Relaxed surfaces of Gd2Sn2O7 (Fd-3m)

Miller indices refer to the conventional cell with roughly a = 10.5 Å. A slab's termination, or an adsorbate's site, needn't be the most stable one. Unless it was free, the lattice is the bulk crystal's, which may come from another functional.

A (211) slab with H added as an adsorbate (16 Gd, 1 H, 56 O and 16 Sn atoms, net moment 1 μB), relaxed in r2SCAN with the first 27 atoms held:
89
Lattice="7.4088 0 0 0 18.1479 0 0 0 23.935" pbc="T T F"
O 5.557 12.755 6.333
Sn 5.557 5.896 6.406
O 1.853 3.058 6.571
Gd 5.557 14.839 6.642
O 1.852 16.904 6.733
O 4.015 4.872 7.048
O 7.1 4.871 7.046
O 3.883 9.697 7.292
O 7.231 9.697 7.292
Sn 0.102 2.945 7.464
Sn 3.603 2.945 7.465
O 0.184 0.952 7.644
O 3.521 0.953 7.646
Gd 3.834 12.016 7.579
Gd 7.28 12.016 7.579
O 0.066 14.432 7.551
O 3.637 14.434 7.551
O 5.557 2.523 7.993
O 5.558 6.991 8.078
Sn 5.557 9.087 8.339
Sn 1.852 18.095 8.393
Gd 5.557 0.031 8.533
Gd 1.852 9.051 8.48
O 1.853 11.439 8.465
O 1.852 6.847 8.65
O 5.557 11.115 8.846
O 5.557 15.772 8.816
O 0.288 3.598 9.353
O 3.414 3.598 9.354
O 0.324 17.136 9.375
O 3.37 17.119 9.423
Sn 0.035 15.114 9.453
Sn 3.693 15.098 9.501
Gd 0.063 6.149 9.647
Gd 3.639 6.126 9.621
O 4.063 8.507 9.715
O 7.039 8.531 9.735
O 3.992 13.057 9.767
O 7.123 13.074 9.772
O 1.84 1.048 10.224
O 1.854 14.547 10.208
Gd 5.554 3.054 10.381
O 5.554 0.784 10.52
Sn 1.85 3.028 10.612
Gd 1.848 12.034 10.643
Sn 5.561 12.109 10.629
O 5.557 5.279 10.793
O 1.85 9.581 10.918
O 1.845 5.029 10.99
O 7.158 15.582 11.429
O 4.053 11.042 11.5
O 7.08 11.096 11.53
O 3.987 15.508 11.531
Sn 3.726 9.029 11.683
Sn 7.382 9.073 11.713
Gd 7.358 18.095 11.739
O 0.137 2.573 11.77
O 3.558 2.571 11.774
Gd 3.782 18.036 11.774
O 3.37 7.033 11.881
O 0.343 7.063 11.89
O 5.556 8.42 12.348
O 5.505 13.14 12.385
Gd 1.754 15.021 12.568
Sn 1.849 6.004 12.848
Gd 5.55 6.127 12.816
O 1.903 12.794 12.795
Sn 5.636 15.198 12.794
O 5.582 17.212 12.832
O 1.849 17.307 12.882
O 0.196 4.978 13.488
O 3.494 4.972 13.499
O 3.308 9.718 13.639
Sn 0.023 3.004 13.742
Sn 3.67 2.993 13.744
O 0.389 9.811 13.656
Gd 3.892 11.989 13.655
Gd 7.197 12.204 13.719
O 7.396 0.994 13.935
O 7.278 14.587 13.886
O 3.7 0.98 13.951
O 5.55 3.478 14.12
O 3.95 14.677 14.087
O 1.818 7.095 14.539
Gd 1.835 0.352 14.719
O 1.845 2.722 14.661
Sn 1.824 9.007 14.754
O 5.527 11.898 14.939
H 4.197 14.664 15.017

A (211) slab with H added as an adsorbate (16 Gd, 1 H, 56 O and 16 Sn atoms, net moment 3 μB), relaxed in r2SCAN with the first 27 atoms held:
89
Lattice="7.4088 0 0 0 18.1479 0 0 0 23.935" pbc="T T F"
O 5.557 12.755 6.333
Sn 5.557 5.896 6.406
O 1.853 3.058 6.571
Gd 5.557 14.839 6.642
O 1.852 16.904 6.733
O 4.015 4.872 7.048
O 7.1 4.871 7.046
O 3.883 9.697 7.292
O 7.231 9.697 7.292
Sn 0.102 2.945 7.464
Sn 3.603 2.945 7.465
O 0.184 0.952 7.644
O 3.521 0.953 7.646
Gd 3.834 12.016 7.579
Gd 7.28 12.016 7.579
O 0.066 14.432 7.551
O 3.637 14.434 7.551
O 5.557 2.523 7.993
O 5.558 6.991 8.078
Sn 5.557 9.087 8.339
Sn 1.852 18.095 8.393
Gd 5.557 0.031 8.533
Gd 1.852 9.051 8.48
O 1.853 11.439 8.465
O 1.852 6.847 8.65
O 5.557 11.115 8.846
O 5.557 15.772 8.816
O 0.293 3.568 9.361
O 3.414 3.569 9.362
O 0.333 17.137 9.386
O 3.371 17.137 9.387
Sn 0.011 15.102 9.504
Sn 3.693 15.102 9.504
Gd 0.065 6.151 9.643
Gd 3.641 6.151 9.642
O 4.072 8.508 9.728
O 7.042 8.508 9.729
O 3.994 13.072 9.783
O 7.118 13.073 9.783
O 1.852 1.017 10.265
O 1.852 14.601 10.274
Gd 5.557 3.048 10.389
O 5.555 0.751 10.531
Sn 1.853 3.028 10.627
Sn 5.557 12.084 10.633
Gd 1.853 12.006 10.664
O 5.558 5.259 10.792
O 1.853 9.554 10.909
O 1.853 5.023 10.987
O 4.032 11.056 11.503
O 7.083 11.057 11.502
O 4.091 15.686 11.457
O 7.02 15.689 11.457
Gd 0.006 18.044 11.649
Gd 3.694 18.042 11.648
Sn 3.727 9.047 11.713
Sn 7.387 9.047 11.713
O 0.147 2.536 11.774
O 3.558 2.533 11.775
O 0.336 7.031 11.891
O 3.371 7.03 11.891
O 5.558 8.396 12.34
O 5.557 13.093 12.379
Gd 1.853 14.974 12.686
Gd 5.558 6.125 12.816
O 1.853 12.744 12.767
O 1.851 17.326 12.824
Sn 1.854 5.984 12.856
Sn 5.556 15.107 12.882
O 5.555 17.25 13.023
O 0.207 4.932 13.484
O 3.501 4.929 13.483
O 0.396 9.753 13.646
O 3.307 9.752 13.646
Sn 0.022 2.957 13.745
Sn 3.686 2.954 13.747
Gd 3.904 12.144 13.723
Gd 7.211 12.144 13.722
H 5.556 17.779 13.834
O 3.831 14.581 13.884
O 7.282 14.582 13.882
O 3.75 0.93 13.961
O 7.361 0.934 13.954
O 5.559 3.43 14.144
O 1.854 7.075 14.537
O 1.854 2.646 14.627
Gd 1.851 0.299 14.694
Sn 1.852 8.994 14.752
O 5.559 11.804 14.923

A (211) slab with H added as an adsorbate (16 Gd, 1 H, 56 O and 16 Sn atoms, net moment 3 μB), relaxed in r2SCAN with the first 27 atoms held:
89
Lattice="7.4088 0 0 0 18.1479 0 0 0 23.935" pbc="T T F"
O 5.557 12.755 6.333
Sn 5.557 5.896 6.406
O 1.853 3.058 6.571
Gd 5.557 14.839 6.642
O 1.852 16.904 6.733
O 4.015 4.872 7.048
O 7.1 4.871 7.046
O 3.883 9.697 7.292
O 7.231 9.697 7.292
Sn 0.102 2.945 7.464
Sn 3.603 2.945 7.465
O 0.184 0.952 7.644
O 3.521 0.953 7.646
Gd 3.834 12.016 7.579
Gd 7.28 12.016 7.579
O 0.066 14.432 7.551
O 3.637 14.434 7.551
O 5.557 2.523 7.993
O 5.558 6.991 8.078
Sn 5.557 9.087 8.339
Sn 1.852 18.095 8.393
Gd 5.557 0.031 8.533
Gd 1.852 9.051 8.48
O 1.853 11.439 8.465
O 1.852 6.847 8.65
O 5.557 11.115 8.846
O 5.557 15.772 8.816
O 3.416 3.616 9.349
O 0.29 3.615 9.35
O 0.326 17.134 9.385
O 3.374 17.13 9.386
Sn 0.017 15.111 9.489
Sn 3.682 15.106 9.494
Gd 0.064 6.133 9.633
Gd 3.637 6.11 9.617
O 4.083 8.508 9.711
O 7.044 8.525 9.741
O 3.978 13.047 9.774
O 7.11 13.057 9.773
O 1.85 1.058 10.213
O 1.846 14.541 10.226
Gd 5.557 3.041 10.394
O 5.553 0.785 10.524
Sn 1.852 3.031 10.606
Gd 1.836 12.059 10.632
Sn 5.544 12.096 10.636
O 5.557 5.283 10.8
O 1.876 9.561 10.947
O 1.855 5.048 10.986
O 7.065 11.063 11.527
O 4.002 15.589 11.462
O 7.115 15.601 11.463
Sn 3.772 9.053 11.649
O 4.022 11.064 11.56
Sn 7.397 9.059 11.712
O 0.152 2.605 11.769
O 3.554 2.605 11.762
Gd 3.774 18.007 11.751
Gd 7.334 18.036 11.753
O 0.335 7.06 11.912
O 3.376 7.074 11.9
O 5.565 8.457 12.416
O 5.545 13.155 12.36
Gd 1.785 15.017 12.639
Sn 1.86 6.017 12.844
Gd 5.561 6.07 12.833
O 1.809 12.752 12.761
Sn 5.558 15.217 12.875
O 5.56 17.239 12.872
O 1.843 17.317 12.882
O 0.226 5 13.523
O 3.494 4.994 13.502
O 0.563 9.818 13.624
Sn 0.047 3.011 13.737
Sn 3.668 3.005 13.729
Gd 7.164 12.177 13.693
Gd 3.862 12.378 13.68
O 3.439 9.723 13.842
O 3.713 1.006 13.947
O 7.235 14.53 13.916
O 3.841 14.605 13.922
O 7.405 1.013 13.958
O 5.56 3.552 13.986
H 4.321 9.86 14.27
O 1.91 7.096 14.567
Gd 1.857 0.347 14.716
O 1.86 2.743 14.668
O 5.446 11.46 14.735
Sn 1.803 8.977 14.878

A (211) slab with H added as an adsorbate (16 Gd, 1 H, 56 O and 16 Sn atoms, net moment 3 μB), relaxed in r2SCAN with the first 27 atoms held:
89
Lattice="7.4088 0 0 0 18.1479 0 0 0 23.935" pbc="T T F"
O 5.557 12.755 6.333
Sn 5.557 5.896 6.406
O 1.853 3.058 6.571
Gd 5.557 14.839 6.642
O 1.852 16.904 6.733
O 4.015 4.872 7.048
O 7.1 4.871 7.046
O 3.883 9.697 7.292
O 7.231 9.697 7.292
Sn 0.102 2.945 7.464
Sn 3.603 2.945 7.465
O 0.184 0.952 7.644
O 3.521 0.953 7.646
Gd 3.834 12.016 7.579
Gd 7.28 12.016 7.579
O 0.066 14.432 7.551
O 3.637 14.434 7.551
O 5.557 2.523 7.993
O 5.558 6.991 8.078
Sn 5.557 9.087 8.339
Sn 1.852 18.095 8.393
Gd 5.557 0.031 8.533
Gd 1.852 9.051 8.48
O 1.853 11.439 8.465
O 1.852 6.847 8.65
O 5.557 11.115 8.846
O 5.557 15.772 8.816
O 0.287 3.602 9.349
O 3.419 3.602 9.35
O 0.33 17.129 9.396
O 3.375 17.131 9.396
Sn 0.022 15.108 9.49
Sn 3.683 15.109 9.489
Gd 0.054 6.148 9.616
Gd 3.648 6.148 9.619
O 4.071 8.517 9.741
O 7.042 8.518 9.74
O 3.994 13.066 9.761
O 7.119 13.067 9.762
O 1.847 1.047 10.229
O 1.852 14.543 10.235
Gd 5.558 3.048 10.398
O 5.56 0.771 10.541
Sn 1.854 3.022 10.6
Gd 1.853 12.032 10.602
Sn 5.556 12.101 10.613
O 5.556 5.286 10.807
O 1.852 9.571 10.904
O 1.855 5.036 10.964
O 4.027 11.085 11.495
O 7.087 11.084 11.489
O 4.005 15.569 11.471
O 7.108 15.569 11.474
Sn 3.714 9.07 11.732
Sn 7.399 9.067 11.732
O 3.557 2.631 11.772
O 0.151 2.655 11.777
Gd 3.787 17.996 11.766
Gd 7.329 17.989 11.764
O 0.333 7.046 11.905
O 3.367 7.054 11.911
O 5.556 8.428 12.356
O 5.555 13.074 12.394
Gd 1.859 14.993 12.642
Sn 1.855 5.993 12.787
Gd 5.557 6.14 12.814
O 1.858 12.718 12.769
Sn 5.554 15.15 12.884
O 5.556 17.181 12.901
O 1.854 17.283 12.898
O 0.254 5.03 13.614
O 3.464 5.013 13.571
O 0.41 9.801 13.643
O 3.291 9.794 13.648
Gd 3.847 12.156 13.622
Gd 7.269 12.156 13.616
Sn 0.046 3.023 13.745
Sn 3.667 3.016 13.739
O 0.007 1.013 13.927
O 3.705 1.008 13.933
O 3.845 14.472 13.895
O 7.263 14.469 13.895
O 5.561 3.536 14.041
O 1.86 7.254 14.506
Gd 1.854 0.353 14.718
O 1.857 2.74 14.687
Sn 1.851 9.338 14.999
O 5.58 11.871 15.125
H 1.635 6.692 15.257

A (211) slab with H added as an adsorbate (16 Gd, 1 H, 56 O and 16 Sn atoms, net moment 1 μB), relaxed in r2SCAN with the first 27 atoms held:
89
Lattice="7.4088 0 0 0 18.1479 0 0 0 23.935" pbc="T T F"
O 5.557 12.755 6.333
Sn 5.557 5.896 6.406
O 1.853 3.058 6.571
Gd 5.557 14.839 6.642
O 1.852 16.904 6.733
O 4.015 4.872 7.048
O 7.1 4.871 7.046
O 3.883 9.697 7.292
O 7.231 9.697 7.292
Sn 0.102 2.945 7.464
Sn 3.603 2.945 7.465
O 0.184 0.952 7.644
O 3.521 0.953 7.646
Gd 3.834 12.016 7.579
Gd 7.28 12.016 7.579
O 0.066 14.432 7.551
O 3.637 14.434 7.551
O 5.557 2.523 7.993
O 5.558 6.991 8.078
Sn 5.557 9.087 8.339
Sn 1.852 18.095 8.393
Gd 5.557 0.031 8.533
Gd 1.852 9.051 8.48
O 1.853 11.439 8.465
O 1.852 6.847 8.65
O 5.557 11.115 8.846
O 5.557 15.772 8.816
O 0.29 3.609 9.351
O 3.415 3.609 9.351
O 0.331 17.13 9.393
O 3.373 17.13 9.393
Sn 0.021 15.112 9.489
Sn 3.683 15.112 9.489
Gd 0.066 6.134 9.639
Gd 3.638 6.135 9.639
O 4.07 8.532 9.733
O 7.044 8.532 9.733
O 3.989 13.06 9.766
O 7.124 13.06 9.767
O 1.852 1.052 10.224
O 1.852 14.538 10.233
Gd 5.557 3.046 10.392
O 5.557 0.771 10.532
Sn 1.852 3.03 10.612
Gd 1.852 12.048 10.601
Sn 5.557 12.101 10.613
O 5.557 5.282 10.804
O 1.853 9.584 10.936
O 1.853 5.042 10.993
O 4.032 11.084 11.513
O 7.081 11.083 11.513
O 4.006 15.568 11.468
O 7.108 15.568 11.469
Sn 3.73 9.063 11.71
Sn 7.384 9.062 11.71
O 0.14 2.602 11.768
O 3.565 2.6 11.767
Gd 3.782 18.018 11.765
Gd 7.332 18.018 11.764
O 0.334 7.061 11.896
O 3.37 7.062 11.895
O 5.557 8.447 12.374
O 5.556 13.084 12.388
Gd 1.851 15.013 12.637
Gd 5.557 6.115 12.828
O 1.851 12.719 12.79
Sn 1.853 6.02 12.855
Sn 5.556 15.173 12.877
O 5.557 17.196 12.894
O 1.852 17.29 12.889
O 0.21 4.993 13.513
O 3.495 4.992 13.511
Gd 3.854 12.197 13.623
Gd 7.258 12.193 13.621
Sn 0.035 3.008 13.737
Sn 3.671 3.007 13.737
O 0.381 9.83 13.671
O 3.33 9.835 13.674
O 0.002 0.997 13.934
O 3.703 0.996 13.934
O 3.842 14.493 13.901
O 7.268 14.492 13.902
O 5.557 3.505 14.082
O 1.858 7.154 14.522
Gd 1.852 0.352 14.717
O 1.853 2.734 14.664
Sn 1.855 9.062 14.76
O 5.556 12.036 15.181
H 5.565 12.796 15.774

A (211) slab with H added as an adsorbate (16 Gd, 1 H, 56 O and 16 Sn atoms, net moment 1 μB), relaxed in r2SCAN with the first 27 atoms held:
89
Lattice="7.4088 0 0 0 18.1479 0 0 0 23.935" pbc="T T F"
O 5.581 11.954 6.333
Gd 1.853 0.455 6.66
Sn 1.852 9.109 6.701
O 1.852 2.825 6.759
O 1.854 7.212 6.999
O 3.775 1.124 7.279
O 7.339 1.124 7.279
O 3.86 14.543 7.532
O 7.247 14.537 7.531
Sn 0.047 3.067 7.696
Sn 3.657 3.067 7.696
O 0.371 9.863 7.789
O 3.335 9.868 7.786
Gd 3.859 12.253 7.833
Gd 7.259 12.252 7.837
O 0.204 5.046 7.893
O 3.501 5.046 7.893
O 5.557 3.491 8.251
Sn 5.555 15.287 8.542
O 1.853 17.422 8.523
Sn 1.852 6.053 8.639
O 5.556 17.304 8.586
Gd 5.557 6.146 8.736
O 1.858 12.809 8.675
Gd 1.861 15.098 8.772
O 5.556 8.476 9.142
O 5.556 13.142 9.087
O 0.323 2.499 9.616
O 3.461 2.543 9.65
O 0.329 7.082 9.587
O 3.379 7.11 9.56
Sn 3.724 9.128 9.742
Gd 3.763 18.09 9.738
Gd 7.346 18.091 9.708
Sn 7.381 9.084 9.774
O 4.007 11.148 9.945
O 7.077 11.112 9.951
O 3.997 15.63 9.963
O 7.122 15.616 9.951
O 1.872 5.077 10.452
O 1.838 9.624 10.526
O 5.56 5.369 10.733
Gd 5.574 3.096 10.836
Gd 1.838 12.113 10.848
Sn 5.552 12.141 10.839
O 5.562 0.824 10.894
Sn 1.893 3.062 10.861
O 1.862 14.599 11.211
O 1.925 1.1 11.32
Gd 3.613 6.237 11.74
O 4.055 8.602 11.708
O 3.997 13.117 11.706
O 7.125 13.109 11.664
O 7.004 8.514 11.753
Gd 0.06 6.132 11.913
O 0.271 3.64 11.979
Sn 0.032 15.162 11.96
Sn 3.697 15.161 11.966
O 0.335 17.188 11.996
O 3.442 3.76 12.146
O 3.404 17.175 12.051
O 5.539 11.136 12.6
O 5.576 15.779 12.678
O 1.863 6.935 12.809
Gd 5.579 0.112 12.928
Gd 1.834 9.124 12.989
O 1.835 11.483 12.991
Sn 5.517 9.082 13.129
Sn 1.865 18.142 13.081
O 5.574 2.562 13.293
O 5.332 6.963 13.42
O 0.18 0.993 13.799
Gd 7.25 12.028 13.844
O 3.563 0.971 13.856
Sn 0.092 3.008 13.871
Gd 3.824 12.051 13.852
O 0.082 14.391 13.902
O 3.603 14.499 13.94
Sn 3.65 2.974 14.003
O 3.836 9.746 14.136
O 7.216 9.7 14.141
O 7.107 4.976 14.184
H 2.132 15.992 14.441
O 1.734 16.857 14.614
O 1.832 3.155 14.734
Gd 5.589 14.868 14.818
Sn 5.594 5.849 15.08
O 5.539 12.786 15.101
O 4.31 4.389 15.231

A (211) slab (16 Gd, 56 O and 16 Sn atoms, net moment 4 μB), relaxed in r2SCAN with the first 27 atoms held:
88
Lattice="7.4088 0 0 0 18.1479 0 0 0 23.935" pbc="T T F"
O 5.581 11.954 6.333
Gd 1.853 0.455 6.66
Sn 1.852 9.109 6.701
O 1.852 2.825 6.759
O 1.854 7.212 6.999
O 3.775 1.124 7.279
O 7.339 1.124 7.279
O 3.86 14.543 7.532
O 7.247 14.537 7.531
Sn 0.047 3.067 7.696
Sn 3.657 3.067 7.696
O 0.371 9.863 7.789
O 3.335 9.868 7.786
Gd 3.859 12.253 7.833
Gd 7.259 12.252 7.837
O 0.204 5.046 7.893
O 3.501 5.046 7.893
O 5.557 3.491 8.251
Sn 5.555 15.287 8.542
O 1.853 17.422 8.523
Sn 1.852 6.053 8.639
O 5.556 17.304 8.586
Gd 5.557 6.146 8.736
O 1.858 12.809 8.675
Gd 1.861 15.098 8.772
O 5.556 8.476 9.142
O 5.556 13.142 9.087
O 0.319 2.502 9.617
O 0.329 7.081 9.587
O 3.379 7.109 9.559
O 3.461 2.543 9.65
Sn 3.724 9.127 9.74
Gd 3.768 18.084 9.729
Gd 7.348 18.089 9.71
Sn 7.38 9.084 9.774
O 4.011 11.143 9.939
O 7.076 11.111 9.949
O 3.994 15.637 9.969
O 7.121 15.624 9.955
O 1.871 5.079 10.452
O 1.839 9.622 10.525
O 5.56 5.365 10.734
Gd 5.573 3.095 10.837
Gd 1.841 12.113 10.849
Sn 5.552 12.138 10.838
O 5.56 0.818 10.901
Sn 1.891 3.068 10.856
O 1.857 14.601 11.212
O 1.911 1.101 11.305
Gd 3.614 6.242 11.738
O 4.057 8.601 11.706
O 3.988 13.11 11.684
O 7.124 13.107 11.662
O 7.003 8.512 11.752
Gd 0.059 6.138 11.915
O 0.272 3.637 11.983
Sn 0.026 15.157 11.964
Sn 3.692 15.152 11.975
O 0.341 17.183 12.014
O 3.44 3.758 12.144
O 3.389 17.167 12.069
O 5.542 11.136 12.602
O 5.571 15.795 12.675
O 1.864 6.932 12.809
Gd 5.57 0.104 12.933
Gd 1.836 9.125 12.993
O 1.837 11.481 12.992
Sn 1.862 0.013 13.062
Sn 5.519 9.083 13.13
O 5.573 2.566 13.299
O 5.336 6.96 13.415
O 0.175 0.992 13.819
Gd 7.254 12.032 13.845
O 3.557 0.981 13.85
Sn 0.09 3.013 13.877
Gd 3.83 12.05 13.852
O 0.067 14.396 13.9
O 3.641 14.444 13.92
Sn 3.649 2.984 14.003
O 3.837 9.734 14.138
O 7.218 9.698 14.14
O 7.109 4.978 14.191
O 1.832 3.156 14.74
O 1.741 16.918 14.681
Gd 5.576 14.857 14.827
Sn 5.592 5.853 15.08
O 5.549 12.771 15.114
O 4.306 4.396 15.234

A (211) slab with H2O added as an adsorbate (16 Gd, 2 H, 57 O and 16 Sn atoms, net moment 2 μB), relaxed in r2SCAN with the first 27 atoms held:
91
Lattice="7.4088 0 0 0 18.1479 0 0 0 23.935" pbc="T T F"
O 5.581 11.954 6.333
Gd 1.853 0.455 6.66
Sn 1.852 9.109 6.701
O 1.852 2.825 6.759
O 1.854 7.212 6.999
O 3.775 1.124 7.279
O 7.339 1.124 7.279
O 3.86 14.543 7.532
O 7.247 14.537 7.531
Sn 0.047 3.067 7.696
Sn 3.657 3.067 7.696
O 0.371 9.863 7.789
O 3.335 9.868 7.786
Gd 3.859 12.253 7.833
Gd 7.259 12.252 7.837
O 0.204 5.046 7.893
O 3.501 5.046 7.893
O 5.557 3.491 8.251
Sn 5.555 15.287 8.542
O 1.853 17.422 8.523
Sn 1.852 6.053 8.639
O 5.556 17.304 8.586
Gd 5.557 6.146 8.736
O 1.858 12.809 8.675
Gd 1.861 15.098 8.772
O 5.556 8.476 9.142
O 5.556 13.142 9.087
O 0.279 2.529 9.622
O 3.432 2.531 9.623
O 0.326 7.08 9.585
O 3.378 7.083 9.587
Sn 3.725 9.099 9.756
Sn 7.388 9.095 9.756
Gd 3.757 18.104 9.803
Gd 7.364 18.101 9.797
O 4.028 11.129 9.937
O 7.084 11.125 9.938
O 3.993 15.641 9.936
O 7.121 15.628 9.926
O 1.856 5.046 10.482
O 1.852 9.634 10.507
Gd 5.559 3.075 10.687
O 5.556 5.361 10.739
Sn 5.556 12.138 10.839
Sn 1.855 3.03 10.868
Gd 1.849 12.104 10.851
O 5.561 0.857 10.959
O 1.857 14.591 11.149
O 1.866 1.024 11.172
O 4.063 8.594 11.73
O 7.048 8.586 11.725
O 3.986 13.104 11.693
O 7.134 13.101 11.675
Gd 0.057 6.157 11.898
Gd 3.646 6.155 11.9
Sn 0.03 15.147 11.93
Sn 3.681 15.143 11.938
O 0.333 17.154 11.993
O 3.392 17.15 12.042
O 0.217 3.582 12.059
O 3.489 3.576 12.066
O 5.552 11.162 12.608
O 5.561 15.674 12.569
O 1.853 6.955 12.791
Gd 1.847 9.144 12.964
O 1.856 11.49 12.991
Sn 1.853 18.135 13.002
Sn 5.56 9.134 13.104
Gd 5.565 0.13 13.18
O 5.551 7.078 13.365
O 3.457 1.035 13.721
O 0.261 1.054 13.696
Gd 3.842 12.091 13.873
Gd 7.266 12.055 13.877
O 0.157 14.441 13.876
O 3.535 14.519 13.913
O 5.562 2.484 14.001
Sn 0.111 3.033 13.999
Sn 3.6 3.02 14.006
O 7.25 9.738 14.136
O 3.867 9.754 14.14
O 3.993 4.995 14.279
O 7.129 5.007 14.271
H 2.112 15.962 14.419
O 1.751 16.851 14.587
Gd 5.572 14.991 14.768
O 1.853 3.186 14.902
Sn 5.559 5.932 14.997
O 5.561 12.796 15.074
O 5.973 17.178 15.173
H 6.87 17.445 15.416

A (211) slab with H2O added as an adsorbate (16 Gd, 2 H, 57 O and 16 Sn atoms, net moment 4 μB), relaxed in r2SCAN with the first 27 atoms held:
91
Lattice="7.4088 0 0 0 18.1479 0 0 0 23.935" pbc="T T F"
O 5.557 12.755 6.333
Sn 5.557 5.896 6.406
O 1.853 3.058 6.571
Gd 5.557 14.839 6.642
O 1.852 16.904 6.733
O 4.015 4.872 7.048
O 7.1 4.871 7.046
O 3.883 9.697 7.292
O 7.231 9.697 7.292
Sn 0.102 2.945 7.464
Sn 3.603 2.945 7.465
O 0.184 0.952 7.644
O 3.521 0.953 7.646
Gd 3.834 12.016 7.579
Gd 7.28 12.016 7.579
O 0.066 14.432 7.551
O 3.637 14.434 7.551
O 5.557 2.523 7.993
O 5.558 6.991 8.078
Sn 5.557 9.087 8.339
Sn 1.852 18.095 8.393
Gd 5.557 0.031 8.533
Gd 1.852 9.051 8.48
O 1.853 11.439 8.465
O 1.852 6.847 8.65
O 5.557 11.115 8.846
O 5.557 15.772 8.816
O 0.285 3.614 9.353
O 3.419 3.616 9.352
O 0.328 17.127 9.395
O 3.377 17.126 9.395
Sn 0.015 15.113 9.482
Sn 3.688 15.111 9.484
Gd 0.067 6.136 9.646
Gd 3.637 6.137 9.646
O 4.069 8.539 9.738
O 7.044 8.537 9.738
O 3.987 13.057 9.766
O 7.121 13.059 9.768
O 1.855 1.064 10.191
O 1.85 14.539 10.2
Gd 5.554 3.056 10.398
O 5.555 0.795 10.51
Sn 1.852 3.034 10.608
Gd 1.853 12.042 10.597
Sn 5.554 12.106 10.618
O 5.558 5.287 10.806
O 1.851 9.589 10.948
O 1.852 5.045 10.99
O 4.031 11.087 11.521
O 7.075 11.088 11.521
O 3.988 15.52 11.483
O 7.118 15.523 11.479
Sn 3.733 9.057 11.719
Sn 7.379 9.056 11.718
Gd 3.776 18.066 11.742
O 0.157 2.571 11.769
O 3.55 2.578 11.765
Gd 7.332 18.078 11.756
O 0.335 7.056 11.904
O 3.367 7.059 11.901
O 5.556 8.443 12.388
O 5.54 13.104 12.406
Gd 1.832 15.064 12.545
O 1.85 17.323 12.735
Gd 5.561 6.072 12.845
O 1.856 12.764 12.764
O 5.555 17.198 12.849
Sn 1.854 6.005 12.862
Sn 5.554 15.189 12.884
O 0.219 4.963 13.51
O 3.493 4.967 13.507
Gd 3.835 12.196 13.616
Gd 7.27 12.196 13.606
Sn 3.655 2.969 13.746
O 0.386 9.85 13.677
O 3.32 9.854 13.682
Sn 0.058 2.965 13.752
O 0.014 0.952 13.936
O 3.704 0.955 13.92
O 5.561 3.484 13.985
O 3.844 14.537 13.981
O 7.257 14.506 13.954
O 1.856 7.158 14.517
Gd 1.868 0.206 14.696
O 1.86 2.709 14.686
Sn 1.852 9.062 14.774
H 2.823 15.385 14.997
O 5.576 11.872 15.111
H 1.215 15.391 15.207
O 2.026 15.934 15.319

A (211) slab with H2O added as an adsorbate (16 Gd, 2 H, 57 O and 16 Sn atoms, net moment 4 μB), relaxed in r2SCAN with the first 27 atoms held:
91
Lattice="7.4088 0 0 0 18.1479 0 0 0 23.935" pbc="T T F"
O 5.581 11.954 6.333
Gd 1.853 0.455 6.66
Sn 1.852 9.109 6.701
O 1.852 2.825 6.759
O 1.854 7.212 6.999
O 3.775 1.124 7.279
O 7.339 1.124 7.279
O 3.86 14.543 7.532
O 7.247 14.537 7.531
Sn 0.047 3.067 7.696
Sn 3.657 3.067 7.696
O 0.371 9.863 7.789
O 3.335 9.868 7.786
Gd 3.859 12.253 7.833
Gd 7.259 12.252 7.837
O 0.204 5.046 7.893
O 3.501 5.046 7.893
O 5.557 3.491 8.251
Sn 5.555 15.287 8.542
O 1.853 17.422 8.523
Sn 1.852 6.053 8.639
O 5.556 17.304 8.586
Gd 5.557 6.146 8.736
O 1.858 12.809 8.675
Gd 1.861 15.098 8.772
O 5.556 8.476 9.142
O 5.556 13.142 9.087
O 0.271 2.525 9.623
O 3.426 2.543 9.621
O 0.328 7.08 9.589
O 3.378 7.076 9.586
Gd 7.331 18.106 9.735
Sn 3.725 9.094 9.752
Sn 7.388 9.1 9.76
Gd 3.767 18.072 9.771
O 4.04 11.12 9.945
O 7.13 15.607 9.91
O 7.111 11.149 9.968
O 3.993 15.627 9.967
O 1.85 5.04 10.491
O 1.855 9.629 10.509
Gd 5.547 3.071 10.667
O 5.553 5.354 10.737
Sn 5.568 12.148 10.848
Sn 1.849 3.024 10.869
Gd 1.872 12.101 10.852
O 5.534 0.857 10.963
O 1.878 1.025 11.166
O 1.846 14.577 11.169
O 4.055 8.567 11.724
O 7.043 8.573 11.725
O 3.978 13.085 11.673
O 7.092 13.136 11.796
Gd 3.639 6.139 11.889
Gd 0.052 6.156 11.896
Sn 0.025 15.188 11.887
O 0.29 17.191 11.94
Sn 3.672 15.12 11.962
O 0.199 3.559 12.065
O 3.488 3.552 12.077
O 3.378 17.125 12.089
O 5.571 11.135 12.602
O 5.569 15.686 12.614
O 1.852 6.936 12.797
Gd 1.896 9.122 12.96
O 1.875 11.475 12.993
Sn 1.818 18.137 12.96
Gd 5.52 0.1 13.141
Sn 5.551 9.106 13.098
O 5.548 7.051 13.362
O 0.223 1.027 13.705
O 3.416 1.002 13.749
Gd 7.288 11.945 13.902
Gd 3.87 12.063 13.866
O 3.598 14.411 13.905
O 0.249 14.575 13.892
Sn 0.078 3.009 14.004
Sn 3.575 2.996 14.019
O 5.53 2.438 14.1
O 3.878 9.725 14.141
O 7.25 9.72 14.144
O 3.966 4.972 14.292
O 7.109 4.979 14.284
O 1.56 16.705 14.451
Gd 5.502 14.971 14.784
O 1.824 3.15 14.912
H 0.717 16.946 14.867
Sn 5.537 5.91 14.997
O 5.629 12.801 15.068
O 5.783 17.161 15.237
H 5.929 17.809 15.93
